Relaxed structures: Pm-3m PbTiO3(100) on I-42m Cu2ZnSiTe4(001)

5 cells of PbTiO3(100) on 2 of Cu2ZnSiTe4(001), with [02-1] along [110]; the film is strained by −4.2% and −4.2% in the plane and +3.9% along its normal. The learned potential PET-MAD placed the film on the substrate, for up to three pairs of terminations. DFT then relaxed up to 6 Å on each side of the interface, with the rest of the substrate held and the rest of the film rigid, and the same atoms of each slab alone.

The interface (16 Cu, 75 O, 25 Pb, 8 Si, 32 Te, 25 Ti and 8 Zn atoms), relaxed in r2SCAN+rVV10:
189
Lattice="5.952 5.952 0 -5.952 5.952 0 0 0 56" pbc="T T F"
Cu -2.992 5.987 6.675
Cu 2.96 5.987 6.675
Te -1.198 1.608 6.811
Te 1.218 4.357 6.812
Te -1.198 7.56 6.811
Te 1.218 10.309 6.812
Zn -2.978 8.921 8.313
Zn 2.974 8.921 8.313
Si -0.004 5.951 8.385
Si 5.948 5.951 8.385
Te -1.465 4.514 9.91
Te 4.487 4.514 9.91
Te -4.492 7.389 9.913
Te 1.46 7.389 9.913
Cu 0 2.976 11.34
Cu -2.976 5.952 11.34
Cu 2.976 5.952 11.34
Cu 0 8.928 11.34
Te -1.536 1.536 12.766
Te -4.416 4.416 12.766
Te 1.536 4.416 12.766
Te -1.536 7.488 12.766
Zn 0 0 14.302
Si -2.976 2.976 14.302
Si 2.976 2.976 14.302
Zn 0 5.952 14.302
Te 1.536 1.536 15.838
Te -1.536 4.416 15.838
Te 4.416 4.416 15.838
Te 1.536 7.488 15.838
Cu 0 2.976 17.263
Cu -2.976 5.952 17.263
Cu 2.976 5.952 17.263
Cu 0 8.928 17.263
Te -1.44 1.44 18.688
Te -4.512 4.512 18.688
Te 1.44 4.512 18.688
Te -1.44 7.392 18.688
Si 0 0 20.224
Zn -2.976 2.976 20.224
Zn 2.976 2.976 20.224
Si 0 5.952 20.224
Te 1.44 1.44 21.76
Te -1.44 4.512 21.76
Te 4.512 4.512 21.76
Te 1.44 7.392 21.76
Cu 0 2.976 23.186
Cu -2.976 5.952 23.186
Cu 2.976 5.952 23.186
Cu 0 8.928 23.186
Te -1.512 1.516 24.585
Te 1.551 4.407 24.629
Te -1.543 7.492 24.606
Te 1.523 10.371 24.59
Zn -0.009 5.953 26.129
Si 2.968 8.897 26.094
Zn -5.906 5.995 26.159
Si -2.95 8.925 26.192
Te -1.652 4.467 27.604
Te 4.391 4.515 27.713
Te 1.561 7.484 27.657
Te -4.34 7.422 27.759
Cu 0.627 9.63 28.767
Cu -0.182 2.868 28.9
Pb 1.792 4.456 30.118
O 1.548 10.236 30.365
O -0.581 3.124 30.837
Pb -2.356 5.373 30.82
Pb 0.209 0.345 30.934
Pb 2.537 7.918 30.935
O 0.612 6.354 31
O -3.341 8.254 31.039
O 3.699 5.215 31.082
Pb -1.034 8.987 31.064
Ti -0.799 3.053 32.632
O -2.644 3.745 32.579
O -3.913 6.019 32.579
O 1.022 8.401 32.732
O -0.238 10.728 32.711
Ti 0.314 6.515 32.8
O -1.456 7.216 32.805
O 4.501 7.224 32.792
Ti -3.322 7.873 32.835
Ti 3.814 5.425 33.029
O -0.285 4.803 33.149
Ti 1.515 10.169 33.149
O 0.89 2.438 33.197
O 3.376 3.612 33.244
O 2.115 6.042 33.225
O 1.548 10.183 34.949
Pb 1.408 4.202 34.981
Pb 0.267 0.822 35.081
O -0.925 2.978 35.13
Pb -1.931 5.447 35.067
O 3.996 5.514 35.058
O 0.243 6.652 35.094
O -3.183 7.711 35.086
Pb 2.731 7.714 35.113
Pb -1.007 8.883 35.086
O 0.914 2.437 37.096
Ti -0.872 3.033 37.096
O -2.657 3.628 37.096
O 3.295 3.628 37.096
O -0.276 4.818 37.096
Ti 3.89 5.413 37.096
O -3.848 6.009 37.096
O 2.104 6.009 37.096
Ti 0.319 6.604 37.096
O -1.467 7.199 37.096
O 4.485 7.199 37.096
Ti -3.252 7.794 37.096
O 0.914 8.389 37.096
Ti 1.509 10.175 37.096
O -0.276 10.77 37.096
Pb 0.319 0.652 39.136
O -0.872 3.033 39.136
Pb 1.509 4.223 39.136
Pb -2.062 5.413 39.136
O 3.89 5.413 39.136
O 0.319 6.604 39.136
O -3.252 7.794 39.136
Pb 2.7 7.794 39.136
Pb -0.872 8.985 39.136
O 1.509 10.175 39.136
O 0.914 2.437 41.177
Ti -0.872 3.033 41.177
O -2.657 3.628 41.177
O 3.295 3.628 41.177
O -0.276 4.818 41.177
Ti 3.89 5.413 41.177
O -3.848 6.009 41.177
O 2.104 6.009 41.177
Ti 0.319 6.604 41.177
O -1.467 7.199 41.177
O 4.485 7.199 41.177
Ti -3.252 7.794 41.177
O 0.914 8.389 41.177
Ti 1.509 10.175 41.177
O -0.276 10.77 41.177
Pb 0.319 0.652 43.217
O -0.872 3.033 43.217
Pb 1.509 4.223 43.217
Pb -2.062 5.413 43.217
O 3.89 5.413 43.217
O 0.319 6.604 43.217
O -3.252 7.794 43.217
Pb 2.7 7.794 43.217
Pb -0.872 8.985 43.217
O 1.509 10.175 43.217
O 0.921 2.44 45.234
Ti -0.878 3.032 45.199
O -2.651 3.631 45.234
O 3.307 3.627 45.233
O -0.264 4.817 45.233
Ti 3.883 5.412 45.199
O -3.835 6.007 45.233
O 2.111 6.011 45.234
Ti 0.312 6.603 45.199
O -1.46 7.202 45.234
O 4.498 7.198 45.233
Ti -3.259 7.793 45.199
O 0.927 8.388 45.233
Ti 1.502 10.174 45.199
O -0.27 10.773 45.234
O -0.865 3.033 47.286
O 3.897 5.414 47.286
O 0.325 6.604 47.286
O -3.246 7.795 47.286
O 1.516 10.175 47.286
Pb 0.304 0.655 47.395
Pb 1.494 4.226 47.395
Pb -2.077 5.416 47.395
Pb 2.684 7.797 47.395
Pb -0.887 8.988 47.395
Ti -0.879 3.036 49.162
Ti 3.883 5.417 49.162
Ti 0.311 6.607 49.162
Ti -3.26 7.798 49.162
Ti 1.502 10.178 49.162
O 0.92 2.436 49.341
O -2.652 3.626 49.341
O 3.308 3.624 49.342
O -0.263 4.815 49.342
O -3.835 6.005 49.342
O 2.11 6.007 49.341
O -1.461 7.198 49.341
O 4.498 7.196 49.342
O 0.927 8.386 49.342
O -0.271 10.769 49.341

The strained slab of Pm-3m PbTiO3(100) alone (75 O, 25 Pb and 25 Ti atoms), relaxed in r2SCAN+rVV10:
125
Lattice="5.952 5.952 0 -5.952 5.952 0 0 0 33.6" pbc="T T F"
Pb 1.49 4.215 7.201
O 1.629 10.208 7.804
Pb -2.206 5.285 8.044
Pb 2.466 7.968 8.003
O -0.515 3.334 8.06
O 3.53 5.111 8.105
O 0.648 6.248 8.092
Pb -5.506 6.33 8.05
O -3.439 8.218 8.131
Pb -1.117 9.018 8.116
O -0.256 10.748 9.73
Ti -0.783 3.04 9.841
O -2.613 3.705 9.783
O -3.875 6.033 9.754
O -1.444 7.2 9.757
O 4.498 7.2 9.758
O 1.02 8.356 9.797
Ti 3.792 5.423 9.925
Ti 0.335 6.495 9.888
Ti -3.291 7.873 10.006
Ti 1.506 10.152 10.14
O 0.909 2.425 10.308
O 3.45 3.59 10.29
O -0.3 4.824 10.315
O 2.122 6.018 10.343
O 1.515 10.176 11.982
Pb 1.465 4.24 12.095
O 3.997 5.5 12.148
O -3.147 7.71 12.122
Pb 0.242 0.745 12.17
O -0.933 2.95 12.176
Pb -1.947 5.42 12.158
O 0.246 6.665 12.168
Pb 2.739 7.695 12.162
Pb -0.961 8.932 12.178
O 0.922 2.432 14.155
Ti -0.864 3.028 14.155
O -2.649 3.623 14.155
O 3.303 3.623 14.155
O -0.268 4.813 14.155
Ti 3.898 5.408 14.155
O -3.84 6.004 14.155
O 2.112 6.003 14.155
Ti 0.327 6.599 14.155
O -1.459 7.194 14.155
O 4.493 7.194 14.155
Ti -3.244 7.789 14.155
O 0.922 8.384 14.155
Ti 1.517 10.17 14.155
O -0.269 10.765 14.155
Pb 0.327 0.647 16.195
O -0.864 3.028 16.195
Pb 1.517 4.218 16.195
Pb -2.054 5.408 16.195
O 3.898 5.408 16.195
O 0.327 6.599 16.195
O -3.244 7.789 16.195
Pb 2.708 7.789 16.195
Pb -0.864 8.979 16.195
O 1.517 10.17 16.195
O 0.922 2.432 18.236
Ti -0.864 3.028 18.236
O -2.649 3.623 18.236
O 3.303 3.623 18.236
O -0.268 4.813 18.236
Ti 3.898 5.408 18.236
O -3.84 6.004 18.236
O 2.112 6.003 18.236
Ti 0.327 6.599 18.236
O -1.459 7.194 18.236
O 4.493 7.194 18.236
Ti -3.244 7.789 18.236
O 0.922 8.384 18.236
Ti 1.517 10.17 18.236
O -0.269 10.765 18.236
Pb 0.327 0.647 20.276
O -0.864 3.028 20.276
Pb 1.517 4.218 20.276
Pb -2.054 5.408 20.276
O 3.898 5.408 20.276
O 0.327 6.599 20.276
O -3.244 7.789 20.276
Pb 2.708 7.789 20.276
Pb -0.864 8.979 20.276
O 1.517 10.17 20.276
O 0.928 2.435 22.293
Ti -0.871 3.027 22.257
O -2.643 3.625 22.293
O 3.315 3.621 22.292
O -0.256 4.812 22.292
Ti 3.891 5.407 22.257
O -3.827 6.002 22.292
O 2.119 6.006 22.293
Ti 0.32 6.598 22.257
O -1.452 7.197 22.293
O 4.506 7.193 22.292
Ti -3.251 7.788 22.257
O 0.934 8.383 22.292
Ti 1.51 10.169 22.257
O -0.262 10.768 22.293
O -0.857 3.028 24.345
O 3.905 5.409 24.345
O 0.333 6.599 24.345
O -3.238 7.789 24.345
O 1.524 10.17 24.345
Pb 0.311 0.65 24.454
Pb 1.502 4.221 24.454
Pb -2.069 5.411 24.454
Pb 2.692 7.792 24.454
Pb -0.879 8.982 24.454
Ti -0.871 3.031 26.221
Ti 3.891 5.412 26.221
Ti 0.319 6.602 26.221
Ti -3.252 7.793 26.221
Ti 1.51 10.173 26.221
O 0.927 2.431 26.4
O -2.644 3.621 26.4
O 3.316 3.619 26.401
O -0.256 4.81 26.401
O -3.827 6 26.401
O 2.118 6.002 26.4
O -1.453 7.192 26.4
O 4.506 7.19 26.401
O 0.935 8.381 26.401
O -0.263 10.764 26.4

The interface (16 Cu, 75 O, 25 Pb, 8 Si, 32 Te, 25 Ti and 8 Zn atoms), relaxed in r2SCAN+rVV10:
189
Lattice="5.952 5.952 0 -5.952 5.952 0 0 0 56" pbc="T T F"
Cu -2.992 5.987 6.802
Cu 2.96 5.987 6.802
Te -1.198 1.608 6.938
Te 1.218 4.357 6.939
Te -1.198 7.56 6.938
Te 1.218 10.309 6.939
Zn -2.978 8.921 8.44
Zn 2.974 8.921 8.44
Si -0.004 5.951 8.512
Si 5.948 5.951 8.512
Te -1.465 4.514 10.037
Te 4.487 4.514 10.037
Te -4.492 7.389 10.04
Te 1.46 7.389 10.04
Cu 0 2.976 11.467
Cu -2.976 5.952 11.467
Cu 2.976 5.952 11.467
Cu 0 8.928 11.467
Te -1.536 1.536 12.892
Te -4.416 4.416 12.892
Te 1.536 4.416 12.892
Te -1.536 7.488 12.892
Zn 0 0 14.428
Si -2.976 2.976 14.428
Si 2.976 2.976 14.428
Zn 0 5.952 14.428
Te 1.536 1.536 15.964
Te -1.536 4.416 15.964
Te 4.416 4.416 15.964
Te 1.536 7.488 15.964
Cu 0 2.976 17.39
Cu -2.976 5.952 17.39
Cu 2.976 5.952 17.39
Cu 0 8.928 17.39
Te -1.44 1.44 18.815
Te -4.512 4.512 18.815
Te 1.44 4.512 18.815
Te -1.44 7.392 18.815
Si 0 0 20.351
Zn -2.976 2.976 20.351
Zn 2.976 2.976 20.351
Si 0 5.952 20.351
Te 1.44 1.44 21.887
Te -1.44 4.512 21.887
Te 4.512 4.512 21.887
Te 1.44 7.392 21.887
Cu 0 2.976 23.312
Cu -2.976 5.952 23.312
Cu 2.976 5.952 23.312
Cu 0 8.928 23.312
Te -1.511 1.526 24.717
Te 1.514 4.423 24.718
Te -1.519 7.477 24.748
Te 1.518 10.381 24.746
Si 3.009 3.034 26.244
Si 2.944 8.871 26.237
Zn -0.001 0.023 26.325
Zn -0.003 5.922 26.324
Te -1.716 4.442 27.828
Te 4.292 4.56 27.826
Te 1.666 7.339 27.813
Te -4.233 7.452 27.831
Cu -0.008 8.909 28.703
Cu -0.009 2.961 28.88
O -0.013 8.882 30.676
O -0.009 2.935 30.835
Ti 1.843 2.324 30.926
Ti -1.866 3.545 30.95
O -3.6 4.131 30.89
O 2.363 4.116 30.866
O 1.177 6.488 30.915
O -2.372 7.672 30.917
O 3.585 7.689 30.853
O -1.188 5.33 31.005
O 4.752 5.308 30.964
Ti 2.964 5.918 31.021
O -4.79 6.482 30.987
Ti -0.567 7.113 31.103
Ti 0.558 10.655 31.102
Pb -0.593 1.185 32.755
Pb 0.578 4.676 32.757
Pb -2.984 5.919 32.795
O 1.767 2.365 32.911
O -1.793 3.489 32.91
O 2.954 5.911 32.913
Pb -1.864 9.508 32.925
O -0.574 7.19 32.955
Pb 1.842 8.272 32.976
O 0.577 10.574 32.955
Ti 1.767 2.331 34.98
O -0.01 2.928 35.011
Ti -1.781 3.535 34.994
O -3.583 4.1 34.981
O 2.377 4.122 34.978
O -1.206 5.318 34.967
O 4.75 5.304 34.972
Ti 2.967 5.907 35.037
O -4.759 6.495 34.976
O 1.185 6.511 34.982
Ti -0.606 7.101 35.031
O -2.386 7.708 34.981
O 3.554 7.692 34.976
O -0.004 8.882 35.038
Ti 0.587 10.672 35.031
Pb -0.604 1.147 37.011
O 1.777 2.337 37.011
O -1.794 3.527 37.011
Pb 0.587 4.718 37.011
Pb -2.985 5.908 37.011
O 2.967 5.908 37.011
O -0.604 7.099 37.011
Pb 1.777 8.289 37.011
Pb -1.794 9.479 37.011
O 0.587 10.67 37.011
Ti 1.777 2.337 39.052
O -0.008 2.932 39.052
Ti -1.794 3.527 39.052
O -3.58 4.122 39.052
O 2.372 4.122 39.052
O -1.199 5.313 39.052
O 4.753 5.313 39.052
Ti 2.967 5.908 39.052
O -4.77 6.503 39.052
O 1.182 6.503 39.052
Ti -0.604 7.099 39.052
O -2.389 7.694 39.052
O 3.563 7.694 39.052
O -0.008 8.884 39.052
Ti 0.587 10.67 39.052
Pb -0.604 1.147 41.092
O 1.777 2.337 41.092
O -1.794 3.527 41.092
Pb 0.587 4.718 41.092
Pb -2.985 5.908 41.092
O 2.967 5.908 41.092
O -0.604 7.099 41.092
Pb 1.777 8.289 41.092
Pb -1.794 9.479 41.092
O 0.587 10.67 41.092
Ti 1.777 2.337 43.133
O -0.008 2.932 43.133
Ti -1.794 3.527 43.133
O -3.58 4.122 43.133
O 2.372 4.122 43.133
O -1.199 5.313 43.133
O 4.753 5.313 43.133
Ti 2.967 5.908 43.133
O -4.77 6.503 43.133
O 1.182 6.503 43.133
Ti -0.604 7.099 43.133
O -2.389 7.694 43.133
O 3.563 7.694 43.133
O -0.008 8.884 43.133
Ti 0.587 10.67 43.133
Pb -0.488 1.109 45.136
Pb 0.702 4.68 45.136
Pb -2.869 5.871 45.136
Pb 1.893 8.252 45.136
Pb -1.678 9.442 45.136
O 1.723 2.352 45.154
O -1.848 3.543 45.154
O 2.914 5.924 45.154
O -0.657 7.114 45.154
O 0.533 10.685 45.154
O -0.035 2.94 47.187
O -3.606 4.13 47.187
O 4.726 5.321 47.187
O 1.155 6.511 47.187
O -2.416 7.702 47.187
Ti 1.84 2.318 47.25
Ti -1.731 3.508 47.25
O 2.244 4.166 47.257
O -1.327 5.356 47.257
Ti 3.03 5.889 47.25
O -4.899 6.547 47.257
Ti -0.541 7.079 47.25
O 3.434 7.737 47.257
O -0.137 8.928 47.257
Ti 0.65 10.651 47.25
Pb -0.293 1.043 49.208
O 1.686 2.369 49.182
O -1.885 3.56 49.182
Pb 0.897 4.614 49.208
Pb -2.674 5.804 49.208
O 2.876 5.94 49.182
O -0.695 7.131 49.182
Pb 2.088 8.185 49.208
Pb -1.484 9.376 49.208
O 0.495 10.702 49.182

The strained slab of Pm-3m PbTiO3(100) alone (75 O, 25 Pb and 25 Ti atoms), relaxed in r2SCAN+rVV10:
125
Lattice="5.952 5.952 0 -5.952 5.952 0 0 0 32" pbc="T T F"
O -1.199 5.313 6.773
O -0.014 2.923 6.931
O -3.588 4.097 6.872
O 2.376 4.116 6.864
O 4.754 5.313 6.937
O -4.769 6.508 6.859
O 1.192 6.527 6.863
O -2.382 7.701 6.939
O 3.574 7.693 6.982
O -0.019 8.884 6.98
Ti 1.78 2.336 7.079
Ti -1.778 3.57 7.072
Ti 2.943 5.89 7.076
Ti -0.608 7.054 7.074
Ti 0.616 10.688 7.075
Pb 1.785 8.289 8.744
Pb -1.76 9.464 8.748
Pb -0.628 1.157 8.753
O -1.795 3.6 8.949
O -0.601 7.029 8.95
O 1.773 2.338 8.955
Pb 0.603 4.689 8.968
Pb -2.984 5.926 8.954
O 2.933 5.88 8.958
O 0.618 10.703 8.958
O -0.007 2.949 10.996
O -3.575 4.147 11.024
O 2.365 4.123 11.023
O -1.201 5.315 11.022
O 4.752 5.313 11.03
Ti 2.978 5.907 11.033
O -4.768 6.507 11.028
O 1.176 6.481 11.026
O -2.391 7.681 10.997
O 3.554 7.699 11.002
O 0 8.882 11.004
Ti 0.579 10.67 11.031
Ti 1.779 2.334 11.054
Ti -1.803 3.522 11.052
Ti -0.591 7.104 11.05
Pb -0.604 1.148 13.035
O 1.777 2.338 13.035
O -1.794 3.528 13.035
Pb 0.587 4.719 13.035
Pb -2.985 5.909 13.035
O 2.967 5.909 13.035
O -0.604 7.1 13.035
Pb 1.777 8.29 13.035
Pb -1.794 9.48 13.035
O 0.587 10.671 13.035
Ti 1.777 2.338 15.075
O -0.009 2.933 15.075
Ti -1.794 3.528 15.075
O -3.58 4.124 15.075
O 2.372 4.123 15.075
O -1.199 5.314 15.075
O 4.753 5.314 15.075
Ti 2.967 5.909 15.075
O -4.77 6.504 15.075
O 1.182 6.504 15.075
Ti -0.604 7.1 15.075
O -2.389 7.695 15.075
O 3.563 7.695 15.075
O -0.009 8.885 15.075
Ti 0.587 10.671 15.075
Pb -0.604 1.148 17.116
O 1.777 2.338 17.116
O -1.794 3.528 17.116
Pb 0.587 4.719 17.116
Pb -2.985 5.909 17.116
O 2.967 5.909 17.116
O -0.604 7.1 17.116
Pb 1.777 8.29 17.116
Pb -1.794 9.48 17.116
O 0.587 10.671 17.116
Ti 1.777 2.338 19.157
O -0.009 2.933 19.157
Ti -1.794 3.528 19.157
O -3.58 4.124 19.157
O 2.372 4.123 19.157
O -1.199 5.314 19.157
O 4.753 5.314 19.157
Ti 2.967 5.909 19.157
O -4.77 6.504 19.157
O 1.182 6.504 19.157
Ti -0.604 7.1 19.157
O -2.389 7.695 19.157
O 3.563 7.695 19.157
O -0.009 8.885 19.157
Ti 0.587 10.671 19.157
Pb -0.488 1.11 21.16
O 1.723 2.353 21.178
O -1.848 3.544 21.178
Pb 0.702 4.681 21.16
Pb -2.869 5.872 21.16
O 2.914 5.925 21.178
O -0.657 7.115 21.178
Pb 1.893 8.253 21.16
Pb -1.679 9.443 21.16
O 0.533 10.686 21.178
O -0.035 2.941 23.211
O -3.607 4.131 23.211
O 4.726 5.322 23.211
O 1.155 6.512 23.211
O -2.416 7.703 23.211
Ti 1.84 2.319 23.274
Ti -1.731 3.509 23.274
O 2.244 4.167 23.281
O -1.327 5.357 23.281
Ti 3.03 5.89 23.274
O -4.899 6.548 23.281
Ti -0.541 7.08 23.274
O 3.434 7.738 23.281
O -0.137 8.929 23.281
Ti 0.649 10.652 23.274
Pb -0.293 1.044 25.231
O 1.686 2.37 25.206
O -1.885 3.561 25.206
Pb 0.897 4.615 25.231
Pb -2.674 5.805 25.231
O 2.876 5.941 25.206
O -0.695 7.132 25.206
Pb 2.087 8.186 25.231
Pb -1.484 9.377 25.231
O 0.495 10.703 25.206
